Relaxed structures: P-6m2 NbN(10-11) on Cmcm HfGe2(010)

5 cells of NbN(10-11) on 4 of HfGe2(010), with [10-1-2] along [100]; the film is strained by +1.3% and −1.7% in the plane and +0.2% along its normal. The learned potential PET-MAD placed the film on the substrate, for up to three pairs of terminations. DFT then relaxed up to 6 Å on each side of the interface, with the rest of the substrate held and the rest of the film rigid, and the same atoms of each slab alone.

The interface (32 Ge, 16 Hf, 35 N and 35 Nb atoms), relaxed in r2SCAN+rVV10:
118
Lattice="0 7.5595 0 -7.4656 -3.7797 0 0 0 40.32" pbc="T T F"
Ge -6.533 -1.884 6.998
Ge -4.663 0.011 7.018
Ge -0.93 0.011 7.018
Ge -6.533 1.896 6.998
Ge -2.8 1.896 6.998
Ge -4.663 3.79 7.018
Ge -0.93 3.79 7.018
Ge -2.8 5.676 6.998
Hf -4.666 -1.89 9.306
Hf -4.666 1.889 9.306
Hf -0.933 1.889 9.306
Hf -0.933 5.669 9.306
Ge -6.532 -0.002 9.667
Ge -2.8 -0.002 9.667
Ge -6.532 3.778 9.667
Ge -2.8 3.778 9.667
Ge -4.666 0 11.561
Ge -0.933 0 11.561
Ge -4.666 3.78 11.561
Ge -0.933 3.78 11.561
Hf -6.532 -1.89 12.257
Hf -6.532 1.89 12.257
Hf -2.8 1.89 12.257
Hf -2.8 5.67 12.257
Ge -4.666 -1.89 14.415
Ge -6.532 0 14.406
Ge -2.8 0 14.406
Ge -4.666 1.89 14.415
Ge -0.933 1.89 14.415
Ge -6.532 3.78 14.406
Ge -2.8 3.78 14.406
Ge -0.933 5.67 14.415
Hf -4.666 3.784 16.547
Hf -4.665 0.027 16.563
Hf -0.937 0.014 16.55
Hf -0.927 3.788 16.553
Ge -6.527 -1.881 17.279
Ge -6.51 1.917 17.336
Ge -2.821 1.919 17.333
Ge -2.804 5.679 17.281
Ge -4.667 -2.07 19.001
Ge -0.979 1.794 19.072
Ge -0.893 5.572 19.066
Ge -4.667 1.893 19.397
Hf -6.465 -0.138 19.599
Hf -2.867 -0.14 19.598
Hf -6.652 3.754 19.638
Hf -2.684 3.757 19.646
Nb -4.665 -1.926 21.626
Nb -0.28 1.875 21.65
Nb -1.574 5.654 21.646
Nb -6.095 1.848 21.754
Nb -3.23 1.847 21.753
N -6.201 -0.302 21.899
N -3.12 -0.303 21.897
N -1.8 3.531 21.936
N -0.054 7.312 21.928
N -4.659 3.525 22.154
Nb -4.66 0.177 23.572
Nb -1.661 0.195 23.558
Nb -6.143 3.997 23.585
Nb -3.177 3.996 23.587
Nb -0.193 3.976 23.559
N -4.659 -1.956 23.902
N -6.148 1.804 23.94
N -3.17 1.805 23.94
N -0.192 1.826 23.897
N -1.663 5.604 23.897
Nb -6.157 -1.454 25.494
Nb -3.162 -1.454 25.494
Nb -4.66 2.315 25.509
Nb -1.672 2.32 25.496
Nb -0.182 6.1 25.496
N -4.659 0.147 25.82
N -1.668 0.15 25.809
N -6.153 3.934 25.817
N -3.167 3.934 25.817
N -0.184 3.93 25.809
Nb -6.153 0.661 27.407
Nb -3.167 0.661 27.407
Nb -0.18 0.661 27.407
Nb -4.66 4.44 27.407
Nb -1.674 4.44 27.407
N -6.153 -1.511 27.729
N -3.167 -1.511 27.729
N -4.66 2.268 27.729
N -1.674 2.268 27.729
N -0.18 6.048 27.729
Nb -4.659 -1.001 29.316
Nb -6.152 2.778 29.316
Nb -3.166 2.779 29.316
Nb -0.179 2.779 29.316
Nb -1.673 6.558 29.316
N -6.152 0.603 29.633
N -3.166 0.603 29.633
N -0.18 0.603 29.633
N -4.659 4.383 29.633
N -1.673 4.383 29.633
Nb -6.151 -2.675 31.247
Nb -4.658 1.105 31.247
Nb -1.671 1.105 31.247
Nb -3.165 4.885 31.247
Nb -0.178 4.885 31.247
N -4.658 -1.054 31.547
N -6.151 2.726 31.547
N -3.165 2.726 31.547
N -0.179 2.726 31.547
N -1.672 6.505 31.547
Nb -6.146 -0.495 33.129
Nb -3.159 -0.495 33.129
Nb -4.652 3.285 33.129
Nb -1.666 3.285 33.129
Nb -0.173 7.064 33.129
N -6.152 -2.818 33.377
N -4.659 0.962 33.377
N -1.673 0.962 33.377
N -3.166 4.742 33.377
N -0.179 4.742 33.377

The strained slab of P-6m2 NbN(10-11) alone (35 N and 35 Nb atoms), relaxed in r2SCAN+rVV10:
70
Lattice="0 7.5595 0 -7.4656 -3.7797 0 0 0 25.6" pbc="T T F"
Nb -4.658 -1.887 6.95
Nb -6.151 1.892 6.95
Nb -3.165 1.892 6.949
Nb -0.178 1.892 6.95
Nb -1.671 5.672 6.949
N -6.15 -0.221 7.283
N -3.163 -0.221 7.283
N -4.656 3.559 7.283
N -1.67 3.559 7.283
N -0.177 7.339 7.283
Nb -4.657 0.251 8.816
Nb -1.67 0.251 8.816
Nb -6.15 4.031 8.816
Nb -3.164 4.031 8.816
Nb -0.177 4.031 8.816
N -4.657 -1.909 9.123
N -6.15 1.871 9.124
N -3.164 1.871 9.124
N -0.178 1.871 9.124
N -1.671 5.651 9.124
Nb -6.15 -1.419 10.738
Nb -3.164 -1.419 10.738
Nb -4.657 2.36 10.738
Nb -1.671 2.36 10.738
Nb -0.178 6.14 10.738
N -4.657 0.195 11.055
N -1.67 0.195 11.055
N -6.15 3.975 11.055
N -3.163 3.975 11.055
N -0.177 3.975 11.055
Nb -6.151 0.703 12.646
Nb -3.164 0.703 12.646
Nb -0.178 0.703 12.646
Nb -4.658 4.483 12.646
Nb -1.671 4.483 12.646
N -6.151 -1.469 12.968
N -3.164 -1.469 12.968
N -4.658 2.311 12.968
N -1.671 2.311 12.968
N -0.178 6.091 12.968
Nb -4.656 -0.959 14.555
Nb -6.15 2.821 14.555
Nb -3.163 2.821 14.555
Nb -0.177 2.821 14.555
Nb -1.67 6.601 14.555
N -6.15 0.645 14.872
N -3.164 0.645 14.872
N -0.178 0.645 14.872
N -4.657 4.425 14.872
N -1.671 4.425 14.872
Nb -6.149 -2.632 16.486
Nb -4.656 1.148 16.486
Nb -1.669 1.148 16.486
Nb -3.163 4.927 16.486
Nb -0.176 4.927 16.486
N -4.656 -1.012 16.786
N -6.149 2.768 16.786
N -3.163 2.768 16.786
N -0.177 2.768 16.786
N -1.67 6.548 16.786
Nb -6.143 -0.453 18.368
Nb -3.157 -0.453 18.368
Nb -4.65 3.327 18.368
Nb -1.664 3.327 18.368
Nb -0.171 7.107 18.368
N -6.15 -2.775 18.616
N -4.656 1.004 18.616
N -1.67 1.004 18.616
N -3.163 4.784 18.616
N -0.177 4.784 18.616

The interface (32 Ge, 16 Hf, 35 N and 35 Nb atoms), relaxed in r2SCAN+rVV10:
118
Lattice="0 7.5595 0 -7.4656 -3.7797 0 0 0 40.32" pbc="T T F"
Ge -6.532 -1.893 6.89
Ge -6.532 1.887 6.89
Ge -2.8 1.887 6.89
Ge -2.8 5.667 6.89
Hf -4.669 -0.002 7.05
Hf -0.936 -0.002 7.05
Hf -4.669 3.778 7.05
Hf -0.936 3.778 7.05
Ge -4.667 -1.893 9.02
Ge -4.667 1.887 9.02
Ge -0.935 1.887 9.02
Ge -0.935 5.667 9.02
Hf -6.532 -0.004 9.744
Hf -2.799 -0.004 9.744
Hf -6.532 3.775 9.744
Hf -2.799 3.775 9.744
Ge -6.532 -1.89 11.874
Ge -4.666 0 11.882
Ge -0.933 0 11.882
Ge -6.532 1.89 11.874
Ge -2.8 1.89 11.874
Ge -4.666 3.78 11.882
Ge -0.933 3.78 11.882
Ge -2.8 5.67 11.874
Hf -4.666 -1.89 14.031
Hf -4.666 1.89 14.031
Hf -0.933 1.89 14.031
Hf -0.933 5.67 14.031
Ge -6.532 0 14.727
Ge -2.8 0 14.727
Ge -6.532 3.78 14.727
Ge -2.8 3.78 14.727
Ge -4.664 0.016 16.519
Ge -0.939 0.028 16.513
Ge -4.664 3.818 16.51
Ge -0.924 3.808 16.515
Hf -6.534 -1.869 17.203
Hf -6.521 1.92 17.16
Hf -2.807 1.92 17.162
Hf -2.791 5.688 17.203
Ge -0.982 1.894 19.339
Ge -4.668 1.963 19.309
Ge -6.631 3.784 19.299
Ge -2.706 3.786 19.301
Ge -0.885 5.67 19.336
Ge -4.669 -1.962 19.424
Ge -6.46 0.011 19.407
Ge -2.88 0.01 19.405
Nb -4.668 0.617 21.691
Nb -1.636 0.608 21.728
Nb -0.238 4.387 21.726
Nb -6.079 4.388 21.802
Nb -3.257 4.387 21.804
N -6.165 2.24 22.22
N -3.171 2.239 22.22
N -0.165 2.254 22.246
N -1.705 6.035 22.247
N -4.668 -1.503 22.298
Nb -6.16 -1.04 23.712
Nb -3.175 -1.04 23.711
Nb -4.668 2.713 23.701
Nb -1.671 2.724 23.69
Nb -0.197 6.503 23.689
N -4.668 0.57 24.037
N -1.672 0.57 24.03
N -0.195 4.349 24.032
N -6.161 4.352 24.046
N -3.171 4.352 24.047
Nb -6.16 1.064 25.626
Nb -3.174 1.064 25.626
Nb -0.189 1.061 25.626
Nb -4.666 4.842 25.63
Nb -1.678 4.841 25.626
N -6.16 -1.104 25.95
N -4.666 2.675 25.949
N -1.678 2.675 25.944
N -0.188 6.455 25.944
N -3.172 -1.104 25.95
Nb -4.666 -0.599 27.537
Nb -1.68 -0.599 27.537
Nb -6.159 3.18 27.537
Nb -3.173 3.18 27.537
Nb -0.187 3.18 27.537
N -6.159 1.008 27.859
N -3.173 1.008 27.859
N -0.187 1.008 27.859
N -4.666 4.788 27.859
N -1.68 4.788 27.859
Nb -6.158 -2.261 29.446
Nb -4.665 1.519 29.446
Nb -1.679 1.518 29.446
Nb -3.172 5.298 29.446
Nb -0.186 5.298 29.446
N -4.666 -0.657 29.763
N -1.68 -0.657 29.763
N -6.159 3.123 29.763
N -3.173 3.123 29.763
N -0.186 3.123 29.763
Nb -6.157 -0.155 31.377
Nb -3.171 -0.155 31.377
Nb -4.664 3.625 31.377
Nb -1.678 3.625 31.377
Nb -0.185 7.405 31.377
N -6.158 -2.314 31.677
N -4.665 1.466 31.677
N -1.678 1.466 31.677
N -3.172 5.245 31.677
N -0.185 5.245 31.677
Nb -4.659 -1.755 33.259
Nb -6.152 2.025 33.259
Nb -3.166 2.025 33.259
Nb -0.18 2.025 33.259
Nb -1.673 5.804 33.259
N -6.158 -0.298 33.507
N -3.172 -0.298 33.507
N -4.665 3.482 33.507
N -1.679 3.482 33.507
N -0.186 7.261 33.507
